Relaxed point defects in Li5K27Si32 (P1)

Each is one defect in a periodic cell, named by the atoms that it adds and removes. Nearby atoms may have rearranged, and its site needn't be the most stable one. Unless it was free, the lattice is the bulk crystal's, which may come from another functional.

One interstitial Si atom (K27Li5Si33, charge +2), relaxed in r2SCAN:
65
Lattice="-12.3841 -0.0007 0.0004 -0.1565 -0.0926 -12.4818 0.0517 -12.52 -0.0004" pbc="T T T"
K -2.866 -3.726 -12.09
Si -9.283 -11.551 -11.919
Si -11.064 -9.961 -11.858
K -2.254 -9.931 -11.921
Si -8.145 -5.195 -11.937
Si -6.286 -3.616 -11.809
K -11.258 -2.782 -10.307
Si -9.218 -9.926 -10.233
K -5.977 -8.788 -10.184
Si -8.046 -3.561 -10.204
Si -10.85 -11.782 -10.141
Si -6.5 -5.374 -10.143
K -3.27 -6.591 -9.839
K -1.722 -0.432 -9.689
Si -11.481 -9.584 -9.555
K -9.516 -6.597 -9.14
K -7.694 -0.401 -9.1
Si -4.486 -11.495 -8.899
Si -0.241 -5.433 -8.874
Si -1.863 -3.7 -8.859
K -5.013 -2.647 -8.781
Si -2.871 -9.724 -8.626
Li -0.515 -7.984 -8.054
Si -12.459 -3.597 -7.285
Si -4.817 -9.776 -7.216
Si -1.862 -5.246 -7.053
Si -3.027 -11.406 -6.955
K -8.959 -3.619 -6.958
K -8.309 -9.851 -6.878
K -5.598 -6.006 -6.469
Li -5.445 -12.249 -6.364
K -11.929 -11.785 -6.291
Li -11.746 -5.917 -6.345
K -2.734 -2.138 -5.842
Si -9.29 -6.835 -5.709
Si -7.968 -0.556 -5.735
Si -11.184 -8.37 -5.624
K -2.345 -8.3 -5.593
Si -6.171 -2.198 -5.601
K -11.2 -3.086 -4.13
K -6.071 -9.481 -3.987
Si -9.412 -8.498 -4.011
Si -7.955 -2.212 -4.028
Si -10.917 -6.643 -3.914
Si -6.354 -0.452 -3.907
K -3.156 -11.743 -3.528
K -1.716 -5.432 -3.544
K -9.314 -11.748 -3.06
K -7.868 -5.433 -3.03
K -12.313 -9.403 -2.55
Si -4.688 -6.756 -2.589
K -4.981 -3.251 -2.572
Si -0.154 -0.356 -2.595
Si -3.114 -8.543 -2.46
Si -1.728 -2.128 -2.53
Si -12.305 -2.197 -0.992
Si -4.875 -8.495 -0.887
K -8.232 -8.208 -0.824
Si -3.058 -6.865 -0.777
K -8.799 -2.169 -0.814
Si -1.713 -0.552 -0.729
K -11.715 -5.773 -0.254
Li -11.643 -12.347 -0.202
K -5.186 -12.337 -0.194
Li -5.508 -5.983 -0.138

One interstitial Si atom (K27Li5Si33, charge +4), loosely relaxed in r2SCAN:
65
Lattice="-12.3841 -0.0007 0.0004 -0.1565 -0.0926 -12.4818 0.0517 -12.52 -0.0004" pbc="T T T"
K -2.924 -3.716 -12.188
Si -8.316 -4.982 -12.051
K -2.471 -9.944 -11.999
Si -10.743 -10.187 -11.862
Si -6.399 -3.46 -11.918
Si -8.213 -3.298 -10.373
K -11.395 -2.65 -10.327
Si -12.136 -9.31 -10.177
K -6.433 -8.69 -10.163
Si -6.752 -5.163 -10.205
K -3.839 -6.522 -10.125
K -1.882 -0.559 -9.887
Si -11.348 -11.465 -9.762
Si -9.743 -9.649 -9.823
Si -0.637 -5.566 -9.53
K -8.19 -0.107 -9.347
K -9.719 -6.364 -9.226
Si -4.353 -11.147 -9.092
K -5.277 -2.41 -8.918
Si -1.079 -7.88 -8.841
Si -2.211 -4.021 -8.742
Si -2.922 -9.329 -8.565
Li -11.419 -9.395 -7.75
Si -12.42 -4.266 -7.599
Si -1.811 -5.831 -7.3
Si -2.918 -11.28 -7.171
Si -4.709 -9.577 -7.131
K -8.75 -3.713 -7.055
K -8.113 -9.763 -6.79
Li -5.408 -12.11 -6.468
Li -11.762 -6.468 -6.377
K -5.47 -6.066 -6.305
K -11.538 -12.31 -6.128
K -2.662 -2.18 -5.954
Si -7.889 -0.5 -5.941
Si -9.333 -6.904 -5.674
Si -6.068 -2.102 -5.665
K -1.941 -8.599 -5.435
Si -10.962 -8.725 -5.321
Si -7.919 -2.123 -4.179
K -11.144 -3.323 -4.122
Si -6.383 -0.309 -4.032
K -6.042 -9.421 -3.883
Si -10.978 -6.781 -3.882
Si -9.193 -8.368 -3.81
K -3.074 -11.723 -3.678
K -1.76 -5.492 -3.619
K -9.33 -11.61 -3.133
K -7.874 -5.348 -3.041
Si -1.657 -2.186 -2.696
Si -4.722 -6.656 -2.629
K -4.961 -3.142 -2.632
Si -0.075 -0.398 -2.628
Si -3.222 -8.511 -2.449
K -12.313 -9.427 -2.264
Si -12.374 -2.212 -0.997
K -8.952 -2.012 -0.971
Si -3.067 -6.766 -0.852
Si -1.817 -0.588 -0.932
Si -4.958 -8.303 -0.839
K -8.322 -8.071 -0.631
K -5.181 -12.334 -0.466
K -11.799 -5.83 -0.438
Li -5.664 -5.813 -0.252
Li -11.849 -12.294 -0.085

One interstitial Si atom (K27Li5Si33, charge -2), relaxed in r2SCAN:
65
Lattice="-12.3841 -0.0007 0.0004 -0.1565 -0.0926 -12.4818 0.0517 -12.52 -0.0004" pbc="T T T"
K -5.949 -12.314 -12.358
Li -11.99 -12.057 -12.427
K -2.722 -9.968 -12.196
K -2.902 -3.698 -11.985
Si -8.121 -5.157 -11.919
Si -9.5 -11.712 -11.832
Si -6.348 -3.504 -11.671
Si -12.39 -8.202 -11.633
Si -10.917 -9.844 -11.258
K -5.967 -8.707 -10.198
Si -8.913 -10.162 -10.099
Si -6.483 -5.386 -10.127
Si -8.123 -3.664 -10.08
K -11.282 -2.495 -10.142
K -2.605 -6.753 -9.987
Si -10.794 -11.669 -9.714
K -1.78 -0.338 -9.699
Li -0.459 -9.615 -9.55
K -9.956 -6.977 -9.443
K -7.928 -0.508 -9.031
Si -4.744 -11.641 -8.763
Si -3.085 -9.93 -8.754
Si -1.894 -3.47 -8.74
Si -0.169 -5.085 -8.62
K -5.102 -2.686 -8.64
Si -4.883 -9.795 -7.189
Si -1.948 -5.034 -6.96
Si -0.255 -3.275 -7.014
Si -3.148 -11.458 -6.927
K -8.454 -9.924 -6.894
K -9.143 -3.711 -6.884
K -5.587 -6.121 -6.465
K -11.899 -12.05 -6.364
Li -11.811 -5.941 -6.358
Li -5.628 -12.258 -6.303
K -2.057 -8.332 -5.992
Si -9.265 -6.882 -5.759
K -2.963 -2.044 -5.678
Si -8.18 -0.547 -5.597
Si -11.135 -8.404 -5.495
Si -6.39 -2.193 -5.472
K -6.213 -9.369 -4.059
Si -10.886 -6.505 -3.979
K -11.329 -2.913 -3.989
Si -9.391 -8.35 -3.874
Si -8.099 -2.132 -3.829
Si -6.495 -0.375 -3.842
K -1.773 -5.345 -3.594
K -3.286 -11.58 -3.463
K -7.937 -5.387 -2.992
K -9.484 -11.614 -2.83
Si -3.281 -8.28 -2.739
Si -4.883 -6.518 -2.738
Si -1.83 -2.058 -2.461
Si -0.351 -0.179 -2.473
K -5.077 -3.081 -2.405
K -12.367 -9.083 -2.3
Si -5.069 -8.322 -1.141
Si -3.22 -6.739 -0.952
Si -0.035 -1.981 -0.886
Si -1.941 -0.501 -0.662
K -8.538 -8.267 -0.561
K -8.962 -2.11 -0.615
K -11.453 -5.346 -0.538
Li -5.562 -5.888 -0.151

One interstitial Si atom (K27Li5Si33, charge -4), relaxed in r2SCAN:
65
Lattice="-12.3841 -0.0007 0.0004 -0.1565 -0.0926 -12.4818 0.0517 -12.52 -0.0004" pbc="T T T"
Li -12.014 -12.161 -12.226
K -2.312 -10.014 -12.192
Si -8.124 -5.242 -11.961
K -2.705 -3.763 -11.97
Si -11.107 -9.594 -11.932
Si -9.546 -11.481 -11.692
Si -6.247 -3.697 -11.747
K -11.283 -2.901 -10.48
K -6.426 -9.081 -10.283
Si -6.482 -5.562 -10.193
Si -7.997 -3.728 -10.123
Si -9.811 -9.952 -9.925
K -3.21 -6.772 -9.913
Si -11.071 -12.059 -9.658
Li -0.105 -9.923 -9.726
K -1.758 -0.508 -9.497
K -9.791 -6.728 -9.157
K -7.977 -0.4 -9.102
Si -3.105 -10 -8.872
Si -4.745 -11.736 -8.801
Si -0.411 -5.31 -8.77
Si -1.949 -3.532 -8.672
K -5.111 -2.773 -8.608
Si -10.92 -1.065 -7.813
Si -4.979 -9.766 -7.386
Si -12.325 -3.045 -7.44
Si -2.22 -5.306 -7.124
Si -3.238 -11.378 -6.939
K -8.787 -10.091 -6.86
K -8.926 -3.525 -6.856
K -5.578 -6.191 -6.571
Li -5.607 -12.229 -6.284
Li -11.913 -5.55 -6.329
K -2.093 -8.282 -6.155
K -12.305 -11.401 -5.954
Si -9.233 -6.726 -5.759
K -2.715 -2.114 -5.803
Si -11.154 -8.14 -5.519
Si -7.977 -0.445 -5.418
Si -6.202 -2.129 -5.314
K -11.192 -2.505 -4.314
K -6.127 -9.413 -4.136
Si -9.341 -8.283 -3.947
Si -10.789 -6.376 -3.917
K -1.639 -5.312 -3.666
Si -7.94 -2.045 -3.69
Si -6.243 -0.375 -3.633
K -3.215 -11.64 -3.464
K -7.853 -5.3 -2.976
Si -3.106 -8.367 -2.753
K -9.363 -11.576 -2.65
Si -4.725 -6.639 -2.672
Si -1.725 -2.035 -2.572
K -12.218 -9.133 -2.455
K -4.873 -3.182 -2.421
Si -0.322 -0.094 -2.437
Si -4.793 -8.46 -1.059
Si -3.006 -6.808 -0.955
Si -12.307 -2.001 -1.022
K -8.199 -8.343 -0.721
Si -1.884 -0.61 -0.665
K -8.878 -2.004 -0.503
Li -5.47 -6.026 -0.166
K -5.408 -12.436 -0.061
K -11.58 -6.139 -0.117

One interstitial Si atom (K27Li5Si33, charge +3, atomic moments summing to 0.4 μB), loosely relaxed in r2SCAN:
65
Lattice="-12.3841 -0.0007 0.0004 -0.1565 -0.0926 -12.4818 0.0517 -12.52 -0.0004" pbc="T T T"
K -2.922 -3.715 -12.162
K -2.4 -9.917 -11.977
Si -8.295 -4.988 -12.042
Si -10.713 -10.288 -11.912
Si -6.397 -3.45 -11.907
Si -8.21 -3.305 -10.359
K -11.425 -2.662 -10.319
Si -12.014 -9.218 -10.249
K -6.416 -8.678 -10.175
Si -6.724 -5.155 -10.197
K -3.789 -6.581 -10.048
Si -9.676 -9.645 -9.886
K -1.881 -0.47 -9.855
Si -11.314 -11.429 -9.796
Si -0.623 -5.58 -9.444
K -8.166 -0.09 -9.35
K -9.709 -6.361 -9.237
Si -4.433 -11.146 -9.1
K -5.261 -2.393 -8.898
Si -0.995 -7.919 -8.757
Si -2.169 -3.94 -8.779
Si -2.854 -9.442 -8.572
Li -11.32 -9.286 -7.814
Si -12.454 -4.228 -7.524
Si -1.904 -5.726 -7.272
Si -4.734 -9.574 -7.198
Si -2.98 -11.316 -7.145
K -8.777 -3.707 -7.045
K -8.112 -9.784 -6.81
Li -5.423 -12.11 -6.462
Li -11.829 -6.521 -6.437
K -5.473 -6.073 -6.299
K -11.597 -12.242 -6.212
K -2.688 -2.181 -5.965
Si -7.92 -0.515 -5.917
Si -9.36 -6.916 -5.71
Si -6.092 -2.112 -5.633
K -1.96 -8.603 -5.487
Si -10.953 -8.757 -5.318
K -11.181 -3.313 -4.167
Si -7.965 -2.131 -4.163
Si -6.409 -0.331 -4.003
K -6.026 -9.427 -3.912
Si -10.989 -6.786 -3.915
Si -9.182 -8.352 -3.822
K -3.103 -11.735 -3.67
K -1.762 -5.495 -3.617
K -9.358 -11.6 -3.141
K -7.892 -5.356 -3.04
Si -1.694 -2.187 -2.7
Si -4.726 -6.664 -2.619
K -4.984 -3.138 -2.615
Si -0.098 -0.412 -2.644
Si -3.197 -8.497 -2.448
K -12.3 -9.436 -2.273
Si -12.38 -2.242 -1.035
K -8.955 -2 -0.951
Si -4.951 -8.33 -0.85
Si -1.811 -0.602 -0.921
Si -3.083 -6.767 -0.828
K -8.327 -8.094 -0.626
K -5.167 -12.28 -0.399
K -11.818 -5.876 -0.385
Li -5.638 -5.822 -0.224
Li -11.829 -12.347 -0.087

One interstitial Si atom (K27Li5Si33, charge -3, atomic moments summing to 0.4 μB), relaxed in r2SCAN:
65
Lattice="-12.3841 -0.0007 0.0004 -0.1565 -0.0926 -12.4818 0.0517 -12.52 -0.0004" pbc="T T T"
Li -12.022 -12.195 -12.222
K -2.307 -10.018 -12.181
K -2.745 -3.774 -12.1
Si -8.108 -5.251 -11.943
Si -11.092 -9.619 -11.844
Si -6.237 -3.702 -11.751
Si -9.558 -11.522 -11.633
K -11.263 -2.899 -10.502
K -6.447 -9.097 -10.29
Si -6.462 -5.55 -10.176
Si -7.983 -3.719 -10.122
K -3.218 -6.74 -9.872
Si -9.846 -10.047 -9.82
Li -0.143 -9.928 -9.655
Si -11.156 -12.128 -9.629
K -1.851 -0.523 -9.54
K -9.735 -6.784 -9.191
K -8.049 -0.421 -9.005
Si -3.103 -9.949 -8.863
Si -1.968 -3.633 -8.873
Si -4.76 -11.67 -8.788
Si -0.363 -5.381 -8.842
K -5.117 -2.718 -8.642
Si -11.065 -1.171 -7.738
Si -12.421 -3.294 -7.491
Si -4.974 -9.706 -7.366
Si -2.037 -5.139 -7.07
Si -3.233 -11.322 -6.931
K -8.92 -3.541 -6.866
K -8.629 -9.971 -6.808
K -5.619 -6.14 -6.54
Li -11.811 -5.688 -6.379
Li -5.607 -12.193 -6.281
K -2.098 -8.232 -6.123
K -12.257 -11.342 -5.948
K -2.674 -2.01 -5.891
Si -9.231 -6.715 -5.742
Si -11.14 -8.155 -5.496
Si -8.008 -0.441 -5.439
Si -6.204 -2.096 -5.349
K -11.217 -2.496 -4.39
K -6.107 -9.386 -4.098
Si -9.341 -8.261 -3.921
Si -10.795 -6.362 -3.909
Si -7.946 -2.054 -3.723
Si -6.288 -0.342 -3.668
K -1.62 -5.292 -3.648
K -3.229 -11.628 -3.457
K -7.848 -5.295 -2.948
Si -3.083 -8.359 -2.756
Si -4.692 -6.616 -2.663
K -9.368 -11.589 -2.628
Si -1.726 -2.019 -2.624
K -4.889 -3.146 -2.458
K -12.205 -9.14 -2.405
Si -0.316 -0.089 -2.444
Si -4.78 -8.458 -1.07
Si -12.324 -2.02 -1.051
Si -2.983 -6.825 -0.937
K -8.201 -8.354 -0.716
Si -1.899 -0.62 -0.697
K -8.874 -2.018 -0.523
Li -5.454 -6.03 -0.16
K -11.572 -6.144 -0.131
K -5.432 -12.433 -0.031

K in place of one Si atom (K28Li5Si31, charge +1, atomic moments summing to 0.7 μB), relaxed in r2SCAN:
64
Lattice="-12.3841 -0.0007 0.0004 -0.1565 -0.0926 -12.4818 0.0517 -12.52 -0.0004" pbc="T T T"
K -2.437 -9.948 -12.16
K -2.913 -3.826 -12.193
Si -8.192 -5.078 -11.881
Si -6.321 -3.504 -11.753
Si -9.738 -11.412 -11.581
Si -11.442 -9.74 -11.619
K -11.28 -2.976 -10.411
K -6.271 -8.85 -10.25
K -2.444 -0.779 -10.193
Si -6.506 -5.332 -10.145
Si -8.033 -3.506 -10.097
Si -9.735 -9.717 -9.95
K -3.395 -6.683 -9.773
Li -12.361 -8.315 -9.503
K -7.917 -0.239 -9.206
Si -4.694 -11.5 -8.962
K -9.454 -6.504 -9.014
Si -2.904 -9.888 -8.9
Si -1.827 -3.764 -8.919
K -12.202 -11.582 -8.839
Si -0.367 -5.644 -8.834
K -5.113 -2.689 -8.622
Si -12.384 -3.731 -7.363
Si -4.679 -9.752 -7.293
Si -3.009 -11.535 -7.194
Si -1.916 -5.195 -7.025
K -8.234 -9.728 -6.906
K -8.925 -3.585 -6.841
Li -5.483 -12.201 -6.426
Li -11.748 -6.09 -6.357
K -5.461 -6.006 -6.173
K -1.958 -8.425 -5.973
K -2.651 -2.121 -5.919
Si -8.019 -0.435 -5.694
Si -9.23 -6.818 -5.58
K -11.275 -11.95 -5.523
Si -11.018 -8.458 -5.485
Si -6.239 -2.088 -5.471
K -6.1 -9.329 -4.062
K -11.223 -3.208 -4.006
Si -8.036 -2.011 -3.9
Si -6.406 -0.261 -3.886
Si -9.32 -8.415 -3.806
Si -10.922 -6.652 -3.843
K -3.144 -11.642 -3.731
K -1.749 -5.455 -3.605
K -7.932 -5.327 -2.865
Si -3.227 -8.391 -2.65
Si -1.737 -2.147 -2.655
K -9.197 -11.557 -2.592
Si -4.756 -6.56 -2.593
Si -0.178 -0.337 -2.587
K -5.019 -3.045 -2.5
K -12.351 -9.319 -2.415
Si -4.977 -8.392 -1.015
Si -0.074 -2.109 -0.943
Si -1.933 -0.518 -0.941
Si -3.101 -6.854 -0.834
K -8.948 -1.957 -0.6
K -8.444 -8.243 -0.519
K -5.465 -12.1 -0.354
Li -11.836 -12.136 -0.161
K -11.816 -6.083 -0.226
Li -5.576 -5.915 -0.13

K in place of one Si atom (K28Li5Si31, charge -1), relaxed in r2SCAN:
64
Lattice="-12.3841 -0.0007 0.0004 -0.1565 -0.0926 -12.4818 0.0517 -12.52 -0.0004" pbc="T T T"
K -2.998 -3.599 -12.175
K -2.506 -9.991 -12.084
K -12.338 -6.812 -12.134
Si -9.661 -11.695 -11.689
Si -8.283 -5.121 -11.719
Si -6.427 -3.518 -11.725
Si -11.521 -10.133 -11.543
K -11.364 -3.486 -10.901
K -6.32 -8.812 -10.175
Si -8.138 -3.388 -10.083
Si -6.612 -5.227 -9.968
K -1.596 -0.232 -9.968
Si -9.8 -10.189 -9.804
K -3.426 -6.527 -9.652
K -7.477 -0.098 -9.484
Li -12.378 -9.599 -9.153
K -9.638 -6.864 -9.017
Si -1.762 -3.581 -8.967
Si -4.413 -11.428 -8.908
Si -2.803 -9.682 -8.775
Si -0.386 -5.539 -8.769
K -4.985 -2.526 -8.783
K -10.573 -0.824 -8.805
Si -12.305 -3.525 -7.458
Si -4.688 -9.631 -7.277
Si -2.906 -11.272 -7.015
Si -1.869 -4.92 -6.984
K -8.388 -9.832 -6.86
K -8.822 -3.737 -6.901
Li -5.46 -12.092 -6.471
Li -11.728 -5.905 -6.334
K -5.522 -5.758 -6.14
K -2.677 -1.928 -5.987
K -11.902 -11.558 -5.919
K -2.011 -8.123 -5.898
Si -8.099 -0.552 -5.86
Si -6.178 -2.037 -5.611
Si -11.063 -8.313 -5.484
Si -9.191 -6.783 -5.543
K -11.252 -2.995 -4.189
K -6.168 -9.174 -4.069
Si -6.49 -0.201 -4.057
Si -7.962 -2.081 -4.026
Si -9.409 -8.349 -3.758
Si -10.928 -6.517 -3.845
K -3.267 -11.522 -3.635
K -1.67 -5.312 -3.39
K -9.365 -11.623 -2.797
Si -1.924 -2.028 -2.774
K -8.029 -5.371 -2.675
Si -0.31 -0.267 -2.722
Si -3.23 -8.287 -2.537
Si -4.756 -6.451 -2.533
K -5.09 -2.986 -2.527
K -12.322 -9.344 -2.364
Si -0.151 -2.134 -1.192
Si -5.07 -8.309 -0.995
Si -1.938 -0.489 -0.944
Si -3.206 -6.774 -0.693
K -8.952 -1.978 -0.708
K -5.722 -11.938 -0.522
K -8.638 -8.474 -0.339
Li -11.789 -12.326 -0.2
Li -5.669 -5.88 -0.013

K in place of one Si atom (K28Li5Si31, charge -3), relaxed in r2SCAN:
64
Lattice="-12.3841 -0.0007 0.0004 -0.1565 -0.0926 -12.4818 0.0517 -12.52 -0.0004" pbc="T T T"
K -2.327 -9.925 -12.254
K -2.786 -3.857 -12.094
Si -11.352 -9.604 -11.895
Si -8.066 -5.059 -11.922
Si -6.226 -3.458 -11.712
Si -9.644 -11.323 -11.643
K -6.379 -8.924 -10.357
Si -6.408 -5.344 -10.185
K -11.331 -2.768 -10.154
Si -9.716 -9.54 -10.066
Si -7.976 -3.54 -10.096
K -2.502 -0.754 -10.053
Li -11.999 -8.164 -9.842
K -3.37 -6.85 -9.847
Si -3.284 -10.099 -9.054
K -8.322 -0.224 -9.079
K -12.253 -11.309 -9.045
K -9.387 -6.445 -9.039
Si -5.076 -11.672 -8.869
Si -0.421 -5.733 -8.848
Si -1.886 -3.843 -8.828
K -5.194 -2.673 -8.516
Si -4.925 -9.801 -7.342
Si -0.104 -3.882 -7.267
Si -3.251 -11.585 -7.21
Si -2.016 -5.422 -7.054
K -8.421 -9.771 -7.016
K -9.015 -3.462 -6.792
Li -11.74 -6.138 -6.37
Li -5.605 -12.25 -6.321
K -1.888 -8.653 -6.254
K -5.473 -6.17 -6.274
K -2.58 -2.125 -5.918
K -11.35 -12.059 -5.636
Si -9.186 -6.739 -5.647
Si -8.013 -0.429 -5.494
Si -10.986 -8.376 -5.431
Si -6.257 -2.134 -5.319
K -6.091 -9.418 -4.062
K -11.175 -3.118 -3.983
Si -9.218 -8.303 -3.839
Si -10.79 -6.527 -3.833
K -3.092 -11.699 -3.665
K -1.683 -5.489 -3.702
Si -8.002 -1.992 -3.701
Si -6.323 -0.305 -3.723
K -7.832 -5.27 -2.905
Si -3.196 -8.362 -2.734
Si -4.738 -6.548 -2.669
K -9.243 -11.467 -2.56
Si -1.667 -2.193 -2.614
K -12.299 -9.277 -2.508
Si -0.156 -0.338 -2.499
K -4.898 -3.031 -2.396
Si -4.914 -8.362 -1.064
Si -3.058 -6.802 -0.933
Si -0.007 -2.129 -0.872
Si -1.9 -0.603 -0.851
K -8.386 -8.226 -0.557
K -8.952 -1.852 -0.446
K -11.584 -6.022 -0.297
Li -5.499 -5.898 -0.166
K -5.653 -12.113 -0.097
Li -11.79 -12.103 -0.029

K in place of one Si atom (K28Li5Si31, charge +2, atomic moments summing to 0.3 μB), relaxed in r2SCAN:
64
Lattice="-12.3841 -0.0007 0.0004 -0.1565 -0.0926 -12.4818 0.0517 -12.52 -0.0004" pbc="T T T"
K -2.855 -3.839 -12.207
K -2.418 -9.908 -12.14
Si -8.191 -5.104 -11.906
Si -6.299 -3.554 -11.698
Si -9.728 -11.446 -11.562
Si -11.4 -9.608 -11.472
K -11.29 -2.927 -10.368
K -2.749 -0.89 -10.269
K -6.173 -8.826 -10.242
Si -6.564 -5.404 -10.125
Si -8.066 -3.561 -10.095
Si -9.604 -9.796 -10.014
K -3.429 -6.61 -9.775
Li -0.325 -8.279 -9.355
K -7.807 -0.336 -9.192
K -9.537 -6.551 -9.036
K -12.365 -11.698 -8.941
Si -4.691 -11.437 -8.923
Si -2.892 -9.833 -8.871
Si -1.83 -3.711 -8.903
Si -0.389 -5.6 -8.838
K -5.13 -2.859 -8.53
Si -12.405 -3.715 -7.332
Si -2.978 -11.509 -7.188
Si -4.639 -9.716 -7.238
Si -1.951 -5.167 -7.03
K -8.134 -9.752 -6.875
K -8.938 -3.606 -6.83
Li -5.448 -12.213 -6.413
Li -11.764 -6.085 -6.382
K -5.468 -6.087 -6.157
K -1.952 -8.389 -5.918
K -2.654 -2.097 -5.878
Si -8.012 -0.445 -5.696
K -11.332 -11.955 -5.59
Si -10.999 -8.477 -5.585
Si -9.203 -6.843 -5.617
Si -6.23 -2.099 -5.465
K -6.086 -9.339 -4.042
K -11.22 -3.197 -3.999
Si -9.341 -8.465 -3.867
Si -10.927 -6.68 -3.918
Si -8.024 -2.018 -3.899
Si -6.393 -0.264 -3.89
K -3.13 -11.618 -3.729
K -1.752 -5.428 -3.605
K -7.925 -5.329 -2.925
K -9.213 -11.611 -2.674
Si -3.208 -8.386 -2.647
Si -4.751 -6.569 -2.588
Si -1.727 -2.11 -2.585
Si -0.161 -0.308 -2.606
K -5.027 -3.058 -2.475
K -12.348 -9.282 -2.426
Si -4.951 -8.405 -1.01
Si -0.017 -2.045 -0.924
Si -1.874 -0.434 -0.914
Si -3.092 -6.851 -0.829
K -8.37 -8.198 -0.651
K -8.907 -2.009 -0.614
K -5.431 -12.03 -0.439
Li -11.81 -12.071 -0.229
K -11.772 -5.993 -0.181
Li -5.564 -5.924 -0.13

K in place of one Si atom (K28Li5Si31, charge -2, atomic moments summing to 0.4 μB), relaxed in r2SCAN:
64
Lattice="-12.3841 -0.0007 0.0004 -0.1565 -0.0926 -12.4818 0.0517 -12.52 -0.0004" pbc="T T T"
K -2.327 -9.921 -12.237
K -2.798 -3.849 -12.134
Si -8.075 -5.05 -11.924
Si -11.366 -9.648 -11.83
Si -6.229 -3.451 -11.714
Si -9.638 -11.348 -11.626
K -6.358 -8.92 -10.333
Si -6.413 -5.336 -10.183
K -11.317 -2.781 -10.212
Si -7.978 -3.532 -10.097
K -2.49 -0.738 -10.099
Si -9.706 -9.595 -10.018
K -3.353 -6.815 -9.858
Li -11.955 -8.139 -9.834
K -8.288 -0.23 -9.073
K -12.264 -11.312 -8.995
Si -3.248 -10.058 -9.025
K -9.365 -6.464 -9.047
Si -0.394 -5.7 -8.851
Si -1.868 -3.816 -8.861
Si -5.018 -11.658 -8.848
K -5.18 -2.672 -8.532
Si -4.89 -9.805 -7.305
Si -0.096 -3.85 -7.279
Si -3.204 -11.571 -7.198
Si -2.002 -5.373 -7.067
K -8.383 -9.774 -6.994
K -9.014 -3.499 -6.806
Li -11.739 -6.139 -6.379
Li -5.595 -12.254 -6.319
K -5.477 -6.162 -6.275
K -1.918 -8.59 -6.209
K -2.634 -2.149 -5.92
K -11.315 -12.027 -5.616
Si -9.199 -6.779 -5.642
Si -8.034 -0.453 -5.521
Si -10.996 -8.405 -5.427
Si -6.276 -2.145 -5.345
K -6.106 -9.409 -4.045
K -11.192 -3.145 -3.979
Si -9.24 -8.325 -3.82
Si -10.812 -6.551 -3.84
K -3.137 -11.69 -3.657
K -1.692 -5.48 -3.699
Si -8.029 -2.022 -3.732
Si -6.368 -0.316 -3.749
K -7.847 -5.297 -2.901
Si -3.196 -8.37 -2.736
Si -4.734 -6.553 -2.665
Si -1.688 -2.172 -2.646
K -9.231 -11.479 -2.54
K -12.295 -9.273 -2.46
Si -0.168 -0.319 -2.524
K -4.93 -3.031 -2.411
Si -4.909 -8.371 -1.061
Si -3.045 -6.815 -0.937
Si -0.024 -2.113 -0.912
Si -1.913 -0.581 -0.88
K -8.403 -8.241 -0.518
K -8.941 -1.858 -0.472
K -11.59 -6.023 -0.322
Li -5.503 -5.903 -0.166
K -5.672 -12.096 -0.106
Li -11.793 -12.111 -0.035

Li in place of one Si atom (K27Li6Si31, charge +3), loosely relaxed in r2SCAN:
64
Lattice="-12.3841 -0.0007 0.0004 -0.1565 -0.0926 -12.4818 0.0517 -12.52 -0.0004" pbc="T T T"
Li -12.032 -12.278 -12.362
K -12.173 -5.878 -12.395
K -2.69 -10.043 -12.084
K -2.954 -3.678 -12.111
Si -8.178 -5.139 -12.023
Si -6.353 -3.514 -11.977
Si -12.101 -9.856 -10.665
Si -6.489 -5.219 -10.253
Si -8.08 -3.448 -10.337
K -6.063 -8.641 -10.227
K -11.248 -2.65 -10.249
Si -10.986 -11.725 -9.862
K -1.79 -0.469 -9.882
K -3.306 -6.485 -9.817
K -7.866 -0.197 -9.324
Si -10.263 -9.645 -9.186
K -9.459 -6.433 -9.197
Si -4.377 -11.322 -9.021
Si -0.266 -5.323 -8.91
K -5.062 -2.488 -8.899
Si -2.678 -9.639 -8.782
Li -0.237 -7.887 -8.791
Si -1.862 -3.584 -8.821
Li -0.297 -10.35 -7.754
Si -4.541 -9.615 -7.278
Si -12.401 -3.556 -7.285
Si -2.839 -11.345 -7.127
K -8.829 -3.689 -7.057
Si -1.831 -5.149 -7.041
K -7.962 -9.851 -6.909
Li -5.275 -12.233 -6.516
Li -11.762 -6.019 -6.529
K -5.333 -5.848 -6.387
K -11.255 -0.292 -6.212
Si -11.083 -8.643 -6.061
K -2.652 -2.07 -5.88
Si -7.773 -0.585 -5.94
Si -9.343 -6.964 -5.844
K -2.096 -8.21 -5.672
Si -6.051 -2.265 -5.667
Si -9.506 -8.712 -4.232
Si -11.146 -6.979 -4.217
Si -7.906 -2.189 -4.174
K -6.038 -9.456 -4.102
K -11.201 -3.424 -4
Si -6.245 -0.463 -4.047
K -2.966 -11.702 -3.714
K -1.76 -5.443 -3.51
K -9.205 -11.806 -3.209
K -7.937 -5.523 -3.195
Si -4.763 -6.687 -2.696
K -4.923 -3.261 -2.67
Si -1.601 -2.123 -2.604
K -0.02 -9.503 -2.494
Si -3.232 -8.505 -2.538
Si -12.329 -0.399 -2.487
Si -5.093 -8.437 -1.045
K -8.97 -2.202 -0.937
Si -1.764 -0.531 -0.859
K -8.505 -8.207 -0.824
Si -3.226 -6.874 -0.804
Si -12.37 -2.192 -0.845
K -5.203 -0.009 -0.581
Li -5.604 -5.915 -0.245
